Relaxed point defects in TeSe3Mg4 (P-3m1)

Each is one defect in a periodic cell, named by the atoms that it adds and removes. Nearby atoms may have rearranged, and its site needn't be the most stable one. Unless it was free, the lattice is the bulk crystal's, which may come from another functional.

One interstitial H atom (HMg28Se21Te7, charge +1), loosely relaxed in HSE06:
57
Lattice="-7.8598 -6.8067 0 -9.8247 3.4034 0 0 0 -13.0021" pbc="T T T"
Te -5.93 -3.45 -12.982
H -15.964 -3.423 -12.999
Te -13.767 -3.423 -12.993
Te -9.868 -3.416 -12.981
Te -11.79 -0.007 -12.997
Te -0.087 0.002 -12.988
Mg -7.884 -2.267 -11.21
Mg -3.942 -2.279 -11.206
Mg -11.791 -2.249 -11.171
Mg -9.851 1.081 -11.177
Mg -5.879 1.103 -11.204
Mg -9.89 -5.6 -11.099
Mg -15.683 -2.177 -11.071
Se -7.885 2.279 -9.664
Se -11.831 -4.535 -9.608
Se -7.878 -4.54 -9.61
Se -9.834 -1.15 -9.621
Se -13.742 -1.13 -9.6
Se -5.909 -1.147 -9.643
Se -1.977 -1.136 -9.632
Mg -9.84 -5.689 -8.002
Mg -15.727 -2.288 -7.991
Mg -11.785 -2.278 -8.007
Mg -7.859 -2.279 -8.03
Mg -3.934 -2.263 -8.03
Mg -9.84 1.131 -8.035
Mg -5.921 1.12 -8.04
Se -13.761 -3.418 -6.491
Se -9.825 -3.415 -6.489
Se -5.899 -3.421 -6.485
Se -11.795 -0.013 -6.491
Se -7.866 -0.011 -6.504
Se -3.94 -0.01 -6.496
Se -9.83 3.391 -6.491
Mg -11.775 -4.541 -4.964
Mg -9.833 -1.154 -4.953
Mg -5.906 -1.156 -4.964
Mg -1.974 -1.15 -4.987
Mg -7.858 2.26 -4.993
Mg -7.855 -4.551 -4.948
Mg -13.755 -1.166 -4.949
Se -9.813 -5.696 -3.359
Se -11.788 -2.283 -3.351
Se -7.857 -2.268 -3.353
Se -3.947 -2.3 -3.373
Se -9.82 1.111 -3.37
Se -5.859 1.099 -3.384
Se -15.726 -2.304 -3.323
Mg -2.006 -1.233 -1.882
Mg -7.803 2.155 -1.915
Mg -11.769 -4.575 -1.818
Mg -7.893 -4.498 -1.807
Mg -9.822 -1.156 -1.775
Mg -5.876 -1.158 -1.771
Mg -13.752 -1.143 -1.785
Te -7.85 0.028 -0.006
Te -3.832 -0.025 -0.002

One interstitial H atom (HMg28Se21Te7, atomic moments summing to 0.5 μB), relaxed in HSE06:
57
Lattice="-7.8598 -6.8067 0 -9.8247 3.4034 0 0 0 -13.0021" pbc="T T T"
Te -9.812 -3.419 -12.988
Te -11.79 -0.038 -12.996
Te -3.918 -0.025 -12.994
H -16.191 -3.15 -12.336
Mg -9.825 -5.679 -11.213
Mg -11.798 -2.307 -11.247
Mg -7.863 -2.276 -11.243
Mg -3.921 -2.272 -11.237
Mg -9.839 1.117 -11.219
Mg -5.912 1.138 -11.246
Mg -15.587 -2.078 -11.012
Se -9.825 -1.155 -9.652
Se -5.901 -1.156 -9.662
Se -11.798 -4.557 -9.65
Se -7.864 -4.555 -9.634
Se -13.693 -1.12 -9.58
Se -1.973 -1.148 -9.634
Se -7.866 2.26 -9.633
Mg -7.857 -2.279 -8.063
Mg -9.819 1.113 -8.057
Mg -5.916 1.112 -8.07
Mg -9.834 -5.694 -8.044
Mg -15.726 -2.306 -7.974
Mg -11.751 -2.303 -8.043
Mg -3.934 -2.25 -8.039
Se -13.744 -3.432 -6.504
Se -9.816 -3.42 -6.509
Se -5.898 -3.415 -6.506
Se -11.788 -0.016 -6.51
Se -7.859 -0.027 -6.508
Se -3.937 -0.009 -6.506
Se -9.832 3.381 -6.499
Mg -7.858 -4.55 -4.953
Mg -13.746 -1.168 -4.968
Mg -1.966 -1.158 -4.984
Mg -9.827 -1.148 -4.953
Mg -5.916 -1.141 -4.954
Mg -7.856 2.239 -4.962
Mg -11.778 -4.551 -4.948
Se -9.831 -5.686 -3.382
Se -15.712 -2.285 -3.393
Se -11.775 -2.279 -3.374
Se -7.858 -2.286 -3.352
Se -3.959 -2.303 -3.393
Se -9.826 1.104 -3.387
Se -5.89 1.107 -3.37
Mg -2.08 -1.243 -1.879
Mg -11.762 -4.556 -1.781
Mg -7.861 -4.559 -1.789
Mg -13.757 -1.176 -1.782
Mg -9.826 -1.155 -1.777
Mg -5.901 -1.148 -1.763
Mg -7.856 2.238 -1.818
Te -13.732 -3.45 -0.073
Te -0.169 -0.092 -0.127
Te -5.904 -3.438 -0.016
Te -7.873 -0.004 -0.003

One interstitial H atom (HMg28Se21Te7, charge -1), loosely relaxed in HSE06:
57
Lattice="-7.8598 -6.8067 0 -9.8247 3.4034 0 0 0 -13.0021" pbc="T T T"
Te -9.826 -3.447 -12.955
Te -5.92 -3.447 -12.952
Te -7.867 0.04 -12.951
Te -13.807 -3.38 -12.928
Te -11.738 0.033 -12.941
Te -3.868 0.006 -12.929
Mg -9.476 -5.862 -11.24
Mg -16.042 -2.476 -11.228
Mg -11.794 -2.271 -11.219
Mg -3.958 -2.32 -11.194
Mg -7.894 -2.222 -11.193
Mg -5.839 1.127 -11.187
Mg -9.822 1.514 -11.229
H -7.876 -6.8 -10.732
Se -11.754 -4.547 -9.644
Se -13.787 -1.176 -9.643
Se -9.852 -1.097 -9.64
Se -5.893 -1.144 -9.638
Se -7.868 -4.426 -9.537
Se -2.063 -1.19 -9.539
Se -7.757 2.19 -9.515
Mg -9.857 -5.65 -8.07
Mg -15.692 -2.262 -8.066
Mg -11.795 -2.274 -8.086
Mg -9.831 1.1 -8.065
Mg -3.974 -2.328 -8.04
Mg -7.898 -2.202 -8.04
Mg -5.819 1.121 -8.035
Se -7.858 -6.805 -6.532
Se -13.727 -3.407 -6.474
Se -9.838 -3.378 -6.48
Se -5.905 -3.39 -6.483
Se -11.809 -0.019 -6.48
Se -7.843 -0.003 -6.477
Se -3.938 -0.013 -6.478
Mg -7.868 -4.549 -4.989
Mg -1.944 -1.128 -4.99
Mg -7.867 2.287 -4.987
Mg -11.776 -4.517 -4.94
Mg -13.742 -1.149 -4.941
Mg -9.838 -1.129 -4.941
Mg -5.894 -1.13 -4.936
Se -9.871 -5.633 -3.441
Se -15.661 -2.232 -3.433
Se -9.818 1.085 -3.438
Se -11.783 -2.26 -3.282
Se -3.953 -2.27 -3.345
Se -7.845 -2.234 -3.341
Se -5.864 1.128 -3.336
Mg -7.863 -4.43 -1.863
Mg -2.064 -1.194 -1.869
Mg -7.76 2.235 -1.858
Mg -11.795 -4.54 -1.725
Mg -13.748 -1.128 -1.725
Mg -9.808 -1.129 -1.728
Mg -5.884 -1.128 -1.686
Te -0.024 -0.007 -0.558
